Relaxed structures from a DFT study of these cases:
- a 2-atom W cluster on bare TaC(100)
- a single W adatom on bare TaC(100)
- a 3-atom W cluster on bare TaC(100)
- a 4-atom W cluster on bare TaC(100)
- a 5-atom W cluster on bare TaC(100)
- a 6-atom W cluster on bare TaC(100)

They can include metastable forms and reference structures, such as a clean host or a free molecule. Learned potentials proposed many of the starting structures, and made any amorphous part.

A slab (C52Ta52W5, net moment 2.2 μB), relaxed in r2SCAN+rVV10 with the first 52 atoms held:
109
Lattice="11.3545 0 0 0 11.3545 0 0 0 25.2" pbc="T T F"
C 0 0 2
Ta 2.184 0.437 2
C 4.367 0.873 2
Ta 6.551 1.31 2
C 8.734 1.747 2
Ta 10.918 2.184 2
C 1.747 2.62 2
Ta 3.93 3.057 2
C 6.114 3.494 2
Ta 8.298 3.93 2
C 10.481 4.367 2
Ta 1.31 4.804 2
C 3.494 5.24 2
Ta 5.677 5.677 2
C 7.861 6.114 2
Ta 10.044 6.551 2
C 0.873 6.987 2
Ta 3.057 7.424 2
C 5.24 7.861 2
Ta 7.424 8.298 2
C 9.608 8.734 2
Ta 0.437 9.171 2
C 2.62 9.608 2
Ta 4.804 10.044 2
C 6.987 10.481 2
Ta 9.171 10.918 2
Ta 0 0 4.227
C 2.184 0.437 4.227
Ta 4.367 0.873 4.227
C 6.551 1.31 4.227
Ta 8.734 1.747 4.227
C 10.918 2.184 4.227
Ta 1.747 2.62 4.227
C 3.93 3.057 4.227
Ta 6.114 3.494 4.227
C 8.298 3.93 4.227
Ta 10.481 4.367 4.227
C 1.31 4.804 4.227
Ta 3.494 5.24 4.227
C 5.677 5.677 4.227
Ta 7.861 6.114 4.227
C 10.044 6.551 4.227
Ta 0.873 6.987 4.227
C 3.057 7.424 4.227
Ta 5.24 7.861 4.227
C 7.424 8.298 4.227
Ta 9.608 8.734 4.227
C 0.437 9.171 4.227
Ta 2.62 9.608 4.227
C 4.804 10.044 4.227
Ta 6.987 10.481 4.227
C 9.171 10.918 4.227
C 4.368 0.869 6.394
Ta 10.921 2.174 6.404
Ta 8.282 3.919 6.392
Ta 1.332 4.793 6.393
Ta 10.029 6.55 6.385
Ta 3.076 7.423 6.402
Ta 7.401 8.297 6.404
Ta 0.446 9.188 6.395
Ta 9.169 10.918 6.404
C 11.351 0 6.491
Ta 2.186 0.452 6.5
Ta 6.551 1.303 6.478
C 8.743 1.743 6.489
C 1.74 2.627 6.478
Ta 3.945 3.074 6.474
C 6.126 3.496 6.472
C 10.48 4.368 6.466
C 3.49 5.246 6.474
C 7.861 6.109 6.48
C 0.87 6.989 6.467
C 5.238 7.851 6.506
C 9.605 8.732 6.467
C 2.614 9.607 6.489
Ta 4.8 10.03 6.485
C 6.991 10.47 6.488
Ta 5.653 5.66 6.558
Ta 4.37 0.865 8.542
Ta 10.468 4.379 8.537
Ta 0.84 6.978 8.534
Ta 9.62 8.722 8.539
Ta 8.799 1.755 8.579
Ta 1.643 2.675 8.616
C 3.919 3.04 8.557
Ta 7.925 6.134 8.562
Ta 5.252 7.853 8.627
Ta 2.543 9.539 8.627
Ta 7.081 10.435 8.622
Ta 11.308 11.335 8.579
C 2.185 0.445 8.746
C 6.569 1.297 8.726
Ta 6.237 3.509 8.686
C 8.338 3.927 8.716
C 1.282 4.819 8.719
Ta 3.425 5.303 8.69
C 5.671 5.659 8.732
C 10.044 6.552 8.72
C 3.018 7.439 8.732
C 0.421 9.17 8.729
C 4.806 10.024 8.652
C 9.181 10.908 8.746
C 10.914 2.188 8.758
C 7.433 8.283 8.755
W 4.059 2.953 10.522
W 5.294 5.163 10.634
W 4.761 10.374 10.626
W 2.86 0.562 10.698
W 5.925 1.221 10.687

A slab (C52Ta52W5), relaxed in r2SCAN+rVV10 with the first 52 atoms held:
109
Lattice="11.3545 0 0 0 11.3545 0 0 0 25.2" pbc="T T F"
C 0 0 2
Ta 2.184 0.437 2
C 4.367 0.873 2
Ta 6.551 1.31 2
C 8.734 1.747 2
Ta 10.918 2.184 2
C 1.747 2.62 2
Ta 3.93 3.057 2
C 6.114 3.494 2
Ta 8.298 3.93 2
C 10.481 4.367 2
Ta 1.31 4.804 2
C 3.494 5.24 2
Ta 5.677 5.677 2
C 7.861 6.114 2
Ta 10.044 6.551 2
C 0.873 6.987 2
Ta 3.057 7.424 2
C 5.24 7.861 2
Ta 7.424 8.298 2
C 9.608 8.734 2
Ta 0.437 9.171 2
C 2.62 9.608 2
Ta 4.804 10.044 2
C 6.987 10.481 2
Ta 9.171 10.918 2
Ta 0 0 4.227
C 2.184 0.437 4.227
Ta 4.367 0.873 4.227
C 6.551 1.31 4.227
Ta 8.734 1.747 4.227
C 10.918 2.184 4.227
Ta 1.747 2.62 4.227
C 3.93 3.057 4.227
Ta 6.114 3.494 4.227
C 8.298 3.93 4.227
Ta 10.481 4.367 4.227
C 1.31 4.804 4.227
Ta 3.494 5.24 4.227
C 5.677 5.677 4.227
Ta 7.861 6.114 4.227
C 10.044 6.551 4.227
Ta 0.873 6.987 4.227
C 3.057 7.424 4.227
Ta 5.24 7.861 4.227
C 7.424 8.298 4.227
Ta 9.608 8.734 4.227
C 0.437 9.171 4.227
Ta 2.62 9.608 4.227
C 4.804 10.044 4.227
Ta 6.987 10.481 4.227
C 9.171 10.918 4.227
Ta 2.195 0.454 6.399
Ta 10.909 2.191 6.401
C 6.114 3.494 6.417
Ta 1.318 4.797 6.401
Ta 10.033 6.533 6.399
Ta 3.074 7.413 6.399
Ta 7.416 8.29 6.401
Ta 0.437 9.171 6.386
Ta 4.812 10.053 6.401
Ta 9.153 10.929 6.399
C 11.353 -0.001 6.466
C 4.361 0.87 6.48
Ta 6.546 1.313 6.487
C 8.738 1.74 6.479
C 1.741 2.62 6.5
Ta 3.934 3.062 6.486
Ta 8.294 3.925 6.487
C 10.486 4.368 6.5
C 3.49 5.247 6.479
Ta 5.682 5.674 6.485
C 7.867 6.118 6.48
C 0.875 6.988 6.466
C 5.24 7.866 6.499
C 9.608 8.733 6.466
C 2.62 9.609 6.466
C 6.988 10.476 6.499
Ta 0.853 7.006 8.539
Ta 9.627 8.755 8.539
Ta 2.601 9.587 8.538
Ta 0.02 11.335 8.538
Ta 4.305 0.783 8.628
Ta 8.825 1.685 8.628
Ta 1.7 2.602 8.602
Ta 6.114 3.495 8.606
Ta 10.527 4.385 8.602
Ta 3.403 5.302 8.627
Ta 7.922 6.205 8.628
Ta 5.222 7.907 8.602
Ta 7.005 10.434 8.602
C 2.169 0.425 8.728
C 6.55 1.294 8.657
C 10.927 2.175 8.741
C 3.914 3.058 8.657
C 8.314 3.93 8.657
C 1.301 4.812 8.741
C 5.678 5.694 8.657
C 10.058 6.562 8.728
C 3.046 7.438 8.729
C 7.432 8.307 8.74
C 0.437 9.171 8.709
C 4.795 10.035 8.74
C 9.182 10.904 8.729
W 6.473 1.695 10.649
W 4.316 3.134 10.65
W 7.913 3.852 10.649
W 5.756 5.292 10.65
W 6.114 3.495 12.388

A slab (C52Ta52W5, net moment 0.4 μB), relaxed in RPBE with the first 52 atoms held:
109
Lattice="11.3545 0 0 0 11.3545 0 0 0 25.2" pbc="T T F"
C 0 0 2
Ta 2.184 0.437 2
C 4.367 0.873 2
Ta 6.551 1.31 2
C 8.734 1.747 2
Ta 10.918 2.184 2
C 1.747 2.62 2
Ta 3.93 3.057 2
C 6.114 3.494 2
Ta 8.298 3.93 2
C 10.481 4.367 2
Ta 1.31 4.804 2
C 3.494 5.24 2
Ta 5.677 5.677 2
C 7.861 6.114 2
Ta 10.044 6.551 2
C 0.873 6.987 2
Ta 3.057 7.424 2
C 5.24 7.861 2
Ta 7.424 8.298 2
C 9.608 8.734 2
Ta 0.437 9.171 2
C 2.62 9.608 2
Ta 4.804 10.044 2
C 6.987 10.481 2
Ta 9.171 10.918 2
Ta 0 0 4.227
C 2.184 0.437 4.227
Ta 4.367 0.873 4.227
C 6.551 1.31 4.227
Ta 8.734 1.747 4.227
C 10.918 2.184 4.227
Ta 1.747 2.62 4.227
C 3.93 3.057 4.227
Ta 6.114 3.494 4.227
C 8.298 3.93 4.227
Ta 10.481 4.367 4.227
C 1.31 4.804 4.227
Ta 3.494 5.24 4.227
C 5.677 5.677 4.227
Ta 7.861 6.114 4.227
C 10.044 6.551 4.227
Ta 0.873 6.987 4.227
C 3.057 7.424 4.227
Ta 5.24 7.861 4.227
C 7.424 8.298 4.227
Ta 9.608 8.734 4.227
C 0.437 9.171 4.227
Ta 2.62 9.608 4.227
C 4.804 10.044 4.227
Ta 6.987 10.481 4.227
C 9.171 10.918 4.227
C 4.368 0.869 6.433
Ta 10.921 2.175 6.436
Ta 8.283 3.92 6.424
Ta 1.331 4.795 6.423
Ta 10.031 6.55 6.416
Ta 3.074 7.424 6.433
Ta 7.404 8.297 6.437
Ta 0.445 9.186 6.427
Ta 9.169 10.918 6.436
C 11.35 -0.001 6.519
Ta 2.184 0.451 6.533
Ta 6.553 1.303 6.512
C 8.744 1.744 6.517
C 1.742 2.627 6.507
Ta 3.944 3.072 6.506
C 6.124 3.494 6.506
C 10.48 4.368 6.491
C 3.491 5.246 6.503
C 7.861 6.109 6.507
C 0.87 6.989 6.493
C 5.239 7.851 6.534
C 9.606 8.732 6.493
C 2.615 9.608 6.519
Ta 4.801 10.031 6.516
C 6.99 10.47 6.514
Ta 5.656 5.659 6.59
Ta 4.368 0.865 8.608
Ta 8.799 1.754 8.632
C 3.924 3.045 8.624
Ta 10.47 4.378 8.588
Ta 7.925 6.132 8.618
Ta 0.843 6.981 8.587
Ta 9.618 8.723 8.593
Ta 11.307 11.336 8.634
Ta 1.647 2.675 8.67
Ta 6.233 3.506 8.745
Ta 3.426 5.302 8.742
Ta 5.252 7.854 8.678
Ta 2.546 9.542 8.682
C 4.806 10.026 8.716
Ta 7.078 10.434 8.676
C 2.184 0.446 8.821
C 6.569 1.293 8.804
C 10.915 2.187 8.826
C 8.34 3.926 8.786
C 1.283 4.821 8.786
C 5.674 5.661 8.793
C 10.046 6.551 8.784
C 3.021 7.44 8.802
C 7.433 8.28 8.829
C 0.42 9.171 8.799
C 9.181 10.908 8.817
W 4.058 2.967 10.616
W 5.305 5.195 10.723
W 4.758 10.357 10.717
W 2.849 0.569 10.794
W 5.931 1.216 10.786

A slab (C52Ta52W5), relaxed in PBEsol with the first 52 atoms held:
109
Lattice="11.3545 0 0 0 11.3545 0 0 0 25.2" pbc="T T F"
C 0 0 2
Ta 2.184 0.437 2
C 4.367 0.873 2
Ta 6.551 1.31 2
C 8.734 1.747 2
Ta 10.918 2.184 2
C 1.747 2.62 2
Ta 3.93 3.057 2
C 6.114 3.494 2
Ta 8.298 3.93 2
C 10.481 4.367 2
Ta 1.31 4.804 2
C 3.494 5.24 2
Ta 5.677 5.677 2
C 7.861 6.114 2
Ta 10.044 6.551 2
C 0.873 6.987 2
Ta 3.057 7.424 2
C 5.24 7.861 2
Ta 7.424 8.298 2
C 9.608 8.734 2
Ta 0.437 9.171 2
C 2.62 9.608 2
Ta 4.804 10.044 2
C 6.987 10.481 2
Ta 9.171 10.918 2
Ta 0 0 4.227
C 2.184 0.437 4.227
Ta 4.367 0.873 4.227
C 6.551 1.31 4.227
Ta 8.734 1.747 4.227
C 10.918 2.184 4.227
Ta 1.747 2.62 4.227
C 3.93 3.057 4.227
Ta 6.114 3.494 4.227
C 8.298 3.93 4.227
Ta 10.481 4.367 4.227
C 1.31 4.804 4.227
Ta 3.494 5.24 4.227
C 5.677 5.677 4.227
Ta 7.861 6.114 4.227
C 10.044 6.551 4.227
Ta 0.873 6.987 4.227
C 3.057 7.424 4.227
Ta 5.24 7.861 4.227
C 7.424 8.298 4.227
Ta 9.608 8.734 4.227
C 0.437 9.171 4.227
Ta 2.62 9.608 4.227
C 4.804 10.044 4.227
Ta 6.987 10.481 4.227
C 9.171 10.918 4.227
C 4.368 0.869 6.381
Ta 10.921 2.176 6.392
Ta 3.944 3.073 6.446
Ta 8.285 3.92 6.386
C 10.48 4.368 6.448
Ta 1.329 4.796 6.384
Ta 10.03 6.55 6.379
Ta 3.073 7.425 6.395
Ta 7.404 8.297 6.397
Ta 0.445 9.185 6.389
Ta 9.169 10.916 6.394
C 11.348 -0.001 6.475
Ta 2.181 0.45 6.477
Ta 6.556 1.303 6.459
C 8.746 1.743 6.471
C 1.74 2.627 6.461
C 6.126 3.493 6.458
C 3.49 5.247 6.458
Ta 5.657 5.658 6.524
C 7.862 6.109 6.463
C 0.87 6.989 6.451
C 5.239 7.852 6.487
C 9.605 8.732 6.451
C 2.614 9.608 6.473
Ta 4.801 10.031 6.46
C 6.991 10.469 6.47
Ta 4.37 0.868 8.51
C 3.921 3.044 8.536
Ta 10.47 4.378 8.513
Ta 7.921 6.13 8.54
Ta 0.845 6.981 8.513
Ta 9.618 8.724 8.518
Ta 8.798 1.754 8.551
Ta 1.647 2.674 8.584
Ta 6.235 3.501 8.648
Ta 3.425 5.301 8.649
Ta 5.251 7.851 8.591
Ta 2.549 9.545 8.598
C 4.805 10.027 8.633
Ta 7.074 10.435 8.593
Ta 11.309 11.337 8.554
C 2.189 0.45 8.732
C 6.566 1.293 8.714
C 10.915 2.187 8.729
C 8.34 3.925 8.7
C 1.283 4.82 8.698
C 5.671 5.656 8.698
C 10.044 6.552 8.695
C 3.021 7.441 8.716
C 7.431 8.28 8.736
C 0.421 9.173 8.711
C 9.18 10.909 8.724
W 4.066 2.961 10.495
W 5.304 5.17 10.592
W 4.755 10.386 10.598
W 2.873 0.593 10.668
W 5.913 1.222 10.657

A slab (C52Ta52W5), relaxed in RPBE with the first 52 atoms held:
109
Lattice="11.3545 0 0 0 11.3545 0 0 0 25.2" pbc="T T F"
C 0 0 2
Ta 2.184 0.437 2
C 4.367 0.873 2
Ta 6.551 1.31 2
C 8.734 1.747 2
Ta 10.918 2.184 2
C 1.747 2.62 2
Ta 3.93 3.057 2
C 6.114 3.494 2
Ta 8.298 3.93 2
C 10.481 4.367 2
Ta 1.31 4.804 2
C 3.494 5.24 2
Ta 5.677 5.677 2
C 7.861 6.114 2
Ta 10.044 6.551 2
C 0.873 6.987 2
Ta 3.057 7.424 2
C 5.24 7.861 2
Ta 7.424 8.298 2
C 9.608 8.734 2
Ta 0.437 9.171 2
C 2.62 9.608 2
Ta 4.804 10.044 2
C 6.987 10.481 2
Ta 9.171 10.918 2
Ta 0 0 4.227
C 2.184 0.437 4.227
Ta 4.367 0.873 4.227
C 6.551 1.31 4.227
Ta 8.734 1.747 4.227
C 10.918 2.184 4.227
Ta 1.747 2.62 4.227
C 3.93 3.057 4.227
Ta 6.114 3.494 4.227
C 8.298 3.93 4.227
Ta 10.481 4.367 4.227
C 1.31 4.804 4.227
Ta 3.494 5.24 4.227
C 5.677 5.677 4.227
Ta 7.861 6.114 4.227
C 10.044 6.551 4.227
Ta 0.873 6.987 4.227
C 3.057 7.424 4.227
Ta 5.24 7.861 4.227
C 7.424 8.298 4.227
Ta 9.608 8.734 4.227
C 0.437 9.171 4.227
Ta 2.62 9.608 4.227
C 4.804 10.044 4.227
Ta 6.987 10.481 4.227
C 9.171 10.918 4.227
Ta 2.194 0.452 6.431
Ta 10.91 2.189 6.432
Ta 1.318 4.799 6.431
Ta 10.034 6.535 6.431
Ta 3.072 7.414 6.431
Ta 7.419 8.29 6.431
Ta 0.437 9.171 6.419
Ta 4.809 10.052 6.432
Ta 9.155 10.928 6.431
C -0.001 -0.001 6.492
C 4.361 0.871 6.511
Ta 6.546 1.313 6.523
C 8.737 1.741 6.511
C 1.74 2.619 6.527
Ta 3.933 3.062 6.523
C 6.114 3.494 6.453
Ta 8.295 3.925 6.523
C 10.488 4.368 6.527
C 3.491 5.246 6.511
Ta 5.682 5.675 6.522
C 7.867 6.117 6.511
C 0.875 6.988 6.492
C 5.24 7.867 6.527
C 9.609 8.733 6.492
C 2.619 9.609 6.492
C 6.988 10.474 6.527
Ta 0.856 7.006 8.593
Ta 9.626 8.752 8.593
Ta 2.602 9.59 8.593
Ta 0.018 11.336 8.593
Ta 4.306 0.787 8.688
C 6.549 1.295 8.727
Ta 8.82 1.686 8.688
Ta 1.7 2.603 8.652
C 3.915 3.059 8.727
Ta 6.114 3.494 8.673
C 8.313 3.929 8.727
Ta 10.528 4.384 8.652
Ta 3.408 5.301 8.687
C 5.679 5.693 8.727
Ta 7.922 6.2 8.687
Ta 5.223 7.908 8.651
Ta 7.004 10.434 8.652
C 2.167 0.426 8.802
C 10.926 2.176 8.812
C 1.302 4.811 8.813
C 10.061 6.561 8.802
C 3.047 7.441 8.802
C 7.432 8.306 8.812
C 0.437 9.171 8.775
C 4.796 10.036 8.812
C 9.181 10.901 8.802
W 6.474 1.684 10.748
W 4.305 3.133 10.748
W 7.923 3.854 10.748
W 5.754 5.303 10.749
W 6.114 3.494 12.52

A slab (C52Ta52W5), relaxed in PBEsol with the first 52 atoms held:
109
Lattice="11.3545 0 0 0 11.3545 0 0 0 25.2" pbc="T T F"
C 0 0 2
Ta 2.184 0.437 2
C 4.367 0.873 2
Ta 6.551 1.31 2
C 8.734 1.747 2
Ta 10.918 2.184 2
C 1.747 2.62 2
Ta 3.93 3.057 2
C 6.114 3.494 2
Ta 8.298 3.93 2
C 10.481 4.367 2
Ta 1.31 4.804 2
C 3.494 5.24 2
Ta 5.677 5.677 2
C 7.861 6.114 2
Ta 10.044 6.551 2
C 0.873 6.987 2
Ta 3.057 7.424 2
C 5.24 7.861 2
Ta 7.424 8.298 2
C 9.608 8.734 2
Ta 0.437 9.171 2
C 2.62 9.608 2
Ta 4.804 10.044 2
C 6.987 10.481 2
Ta 9.171 10.918 2
Ta 0 0 4.227
C 2.184 0.437 4.227
Ta 4.367 0.873 4.227
C 6.551 1.31 4.227
Ta 8.734 1.747 4.227
C 10.918 2.184 4.227
Ta 1.747 2.62 4.227
C 3.93 3.057 4.227
Ta 6.114 3.494 4.227
C 8.298 3.93 4.227
Ta 10.481 4.367 4.227
C 1.31 4.804 4.227
Ta 3.494 5.24 4.227
C 5.677 5.677 4.227
Ta 7.861 6.114 4.227
C 10.044 6.551 4.227
Ta 0.873 6.987 4.227
C 3.057 7.424 4.227
Ta 5.24 7.861 4.227
C 7.424 8.298 4.227
Ta 9.608 8.734 4.227
C 0.437 9.171 4.227
Ta 2.62 9.608 4.227
C 4.804 10.044 4.227
Ta 6.987 10.481 4.227
C 9.171 10.918 4.227
Ta 2.194 0.451 6.39
Ta 10.91 2.188 6.39
C 6.114 3.494 6.406
Ta 1.318 4.799 6.39
Ta 10.034 6.536 6.39
Ta 3.072 7.414 6.39
Ta 7.419 8.29 6.39
Ta 0.437 9.171 6.38
Ta 4.809 10.052 6.39
Ta 9.156 10.928 6.39
C 4.36 0.87 6.467
Ta 6.545 1.311 6.468
C 8.737 1.74 6.467
C 1.739 2.62 6.479
Ta 3.932 3.062 6.467
Ta 8.296 3.925 6.467
C 10.489 4.368 6.479
C 3.491 5.247 6.467
Ta 5.683 5.676 6.467
C 7.868 6.117 6.467
C 0.875 6.989 6.45
C 5.24 7.868 6.479
C 9.609 8.733 6.45
C 2.619 9.609 6.45
C 6.988 10.473 6.479
C 11.353 11.353 6.45
Ta 0.856 7.005 8.517
Ta 9.625 8.752 8.517
Ta 2.603 9.59 8.517
Ta 0.018 11.337 8.517
Ta 4.307 0.788 8.602
C 6.549 1.295 8.64
Ta 8.82 1.687 8.602
Ta 1.7 2.603 8.566
C 3.915 3.058 8.64
Ta 6.114 3.494 8.578
C 8.313 3.929 8.64
Ta 10.528 4.384 8.566
Ta 3.408 5.3 8.602
C 5.678 5.693 8.64
Ta 7.921 6.2 8.602
Ta 5.224 7.908 8.566
Ta 7.004 10.434 8.566
C 2.168 0.428 8.713
C 10.925 2.177 8.72
C 1.303 4.811 8.721
C 10.059 6.559 8.713
C 3.048 7.439 8.712
C 7.431 8.305 8.721
C 0.437 9.171 8.686
C 4.797 10.037 8.721
C 9.18 10.902 8.713
W 6.471 1.7 10.623
W 4.321 3.136 10.623
W 7.908 3.851 10.623
W 5.757 5.287 10.624
W 6.114 3.494 12.36

A slab (C52Ta52W6, net moment 3 μB), relaxed in r2SCAN+rVV10 with the first 52 atoms held:
110
Lattice="11.3545 0 0 0 11.3545 0 0 0 25.2" pbc="T T F"
C 0 0 2
Ta 2.184 0.437 2
C 4.367 0.873 2
Ta 6.551 1.31 2
C 8.734 1.747 2
Ta 10.918 2.184 2
C 1.747 2.62 2
Ta 3.93 3.057 2
C 6.114 3.494 2
Ta 8.298 3.93 2
C 10.481 4.367 2
Ta 1.31 4.804 2
C 3.494 5.24 2
Ta 5.677 5.677 2
C 7.861 6.114 2
Ta 10.044 6.551 2
C 0.873 6.987 2
Ta 3.057 7.424 2
C 5.24 7.861 2
Ta 7.424 8.298 2
C 9.608 8.734 2
Ta 0.437 9.171 2
C 2.62 9.608 2
Ta 4.804 10.044 2
C 6.987 10.481 2
Ta 9.171 10.918 2
Ta 0 0 4.227
C 2.184 0.437 4.227
Ta 4.367 0.873 4.227
C 6.551 1.31 4.227
Ta 8.734 1.747 4.227
C 10.918 2.184 4.227
Ta 1.747 2.62 4.227
C 3.93 3.057 4.227
Ta 6.114 3.494 4.227
C 8.298 3.93 4.227
Ta 10.481 4.367 4.227
C 1.31 4.804 4.227
Ta 3.494 5.24 4.227
C 5.677 5.677 4.227
Ta 7.861 6.114 4.227
C 10.044 6.551 4.227
Ta 0.873 6.987 4.227
C 3.057 7.424 4.227
Ta 5.24 7.861 4.227
C 7.424 8.298 4.227
Ta 9.608 8.734 4.227
C 0.437 9.171 4.227
Ta 2.62 9.608 4.227
C 4.804 10.044 4.227
Ta 6.987 10.481 4.227
C 9.171 10.918 4.227
Ta 2.175 0.428 6.444
C 4.37 0.867 6.394
C 1.744 2.627 6.394
Ta 3.939 3.065 6.444
Ta 8.311 3.912 6.4
Ta 5.668 5.685 6.398
Ta 10.06 6.53 6.396
Ta 3.057 7.424 6.411
Ta 7.408 8.318 6.395
Ta 0.446 9.163 6.398
Ta 9.158 10.937 6.4
Ta 6.557 1.311 6.5
C 8.734 1.747 6.498
Ta 10.912 2.183 6.5
C 6.126 3.508 6.47
C 10.488 4.368 6.506
Ta 1.323 4.796 6.512
C 3.502 5.252 6.495
C 7.865 6.118 6.468
C 0.874 6.984 6.49
C 5.24 7.864 6.49
C 9.603 8.73 6.468
C 2.612 9.596 6.495
Ta 4.791 10.052 6.511
C 6.981 10.48 6.506
C 11.342 11.34 6.47
Ta 4.359 0.88 8.549
Ta 1.755 2.613 8.549
Ta 7.865 6.142 8.538
Ta 9.603 8.706 8.537
C 2.159 0.425 8.588
Ta 8.734 1.747 8.63
C 3.955 3.068 8.588
Ta 6.163 3.604 8.607
Ta 10.43 4.427 8.649
Ta 3.535 5.314 8.629
Ta 0.862 7.019 8.576
Ta 5.252 7.829 8.576
Ta 2.579 9.534 8.629
Ta 7.039 10.421 8.649
Ta 11.305 11.244 8.607
C 6.554 1.331 8.653
C 10.914 2.162 8.653
C 8.305 3.951 8.746
C 5.693 5.703 8.741
C 10.044 6.551 8.734
C 7.424 8.297 8.733
C 0.421 9.145 8.741
C 9.163 10.897 8.746
C 1.329 4.784 8.809
C 3.057 7.424 8.783
C 4.784 10.064 8.81
W 2.216 0.817 10.571
W 6.215 1.381 10.619
W 11.254 2.113 10.619
W 3.898 2.677 10.571
W 1.496 3.967 10.745
W 4.617 10.882 10.745

A slab (C52Ta52W6, net moment 3 μB), relaxed in r2SCAN+rVV10 with the first 52 atoms held:
110
Lattice="11.3545 0 0 0 11.3545 0 0 0 25.2" pbc="T T F"
C 0 0 2
Ta 2.184 0.437 2
C 4.367 0.873 2
Ta 6.551 1.31 2
C 8.734 1.747 2
Ta 10.918 2.184 2
C 1.747 2.62 2
Ta 3.93 3.057 2
C 6.114 3.494 2
Ta 8.298 3.93 2
C 10.481 4.367 2
Ta 1.31 4.804 2
C 3.494 5.24 2
Ta 5.677 5.677 2
C 7.861 6.114 2
Ta 10.044 6.551 2
C 0.873 6.987 2
Ta 3.057 7.424 2
C 5.24 7.861 2
Ta 7.424 8.298 2
C 9.608 8.734 2
Ta 0.437 9.171 2
C 2.62 9.608 2
Ta 4.804 10.044 2
C 6.987 10.481 2
Ta 9.171 10.918 2
Ta 0 0 4.227
C 2.184 0.437 4.227
Ta 4.367 0.873 4.227
C 6.551 1.31 4.227
Ta 8.734 1.747 4.227
C 10.918 2.184 4.227
Ta 1.747 2.62 4.227
C 3.93 3.057 4.227
Ta 6.114 3.494 4.227
C 8.298 3.93 4.227
Ta 10.481 4.367 4.227
C 1.31 4.804 4.227
Ta 3.494 5.24 4.227
C 5.677 5.677 4.227
Ta 7.861 6.114 4.227
C 10.044 6.551 4.227
Ta 0.873 6.987 4.227
C 3.057 7.424 4.227
Ta 5.24 7.861 4.227
C 7.424 8.298 4.227
Ta 9.608 8.734 4.227
C 0.437 9.171 4.227
Ta 2.62 9.608 4.227
C 4.804 10.044 4.227
Ta 6.987 10.481 4.227
C 9.171 10.918 4.227
Ta 2.196 0.417 6.399
Ta 10.907 2.191 6.397
Ta 3.947 3.036 6.394
Ta 8.297 3.93 6.411
Ta 1.294 4.824 6.394
Ta 5.688 5.67 6.397
Ta 3.044 7.443 6.399
Ta 7.416 8.289 6.443
C 9.611 8.728 6.393
C 6.984 10.487 6.393
Ta 9.179 10.926 6.443
C 0.013 0.015 6.469
C 4.374 0.874 6.505
Ta 6.564 1.303 6.513
C 8.742 1.758 6.494
C 1.752 2.625 6.467
C 6.115 3.49 6.489
C 10.48 4.37 6.489
C 3.489 5.236 6.467
C 7.853 6.103 6.494
Ta 10.031 6.558 6.513
C 0.867 6.986 6.505
C 5.228 7.846 6.469
Ta 0.443 9.172 6.499
C 2.62 9.608 6.498
Ta 4.798 10.043 6.499
Ta 1.751 2.649 8.536
Ta 3.49 5.212 8.536
Ta 9.6 8.742 8.546
Ta 6.995 10.473 8.546
Ta 0.05 0.112 8.605
Ta 4.315 0.935 8.646
Ta 8.776 1.819 8.629
Ta 6.103 3.525 8.575
Ta 10.492 4.336 8.575
Ta 7.819 6.041 8.629
Ta 0.926 6.926 8.646
Ta 5.191 7.749 8.605
C 7.399 8.286 8.586
Ta 2.62 9.608 8.627
C 9.196 10.929 8.586
C 2.191 0.458 8.743
C 10.934 2.21 8.739
C 3.931 3.057 8.732
C 1.31 4.804 8.732
C 5.661 5.651 8.739
C 3.049 7.403 8.743
C 0.441 9.192 8.652
C 4.8 10.023 8.652
C 6.571 1.29 8.808
C 8.297 3.93 8.782
C 10.024 6.571 8.808
W 7.454 8.678 10.57
W 0.099 9.243 10.617
W 5.142 9.972 10.617
W 9.141 10.537 10.57
W 6.741 0.472 10.743
W 9.854 7.389 10.743
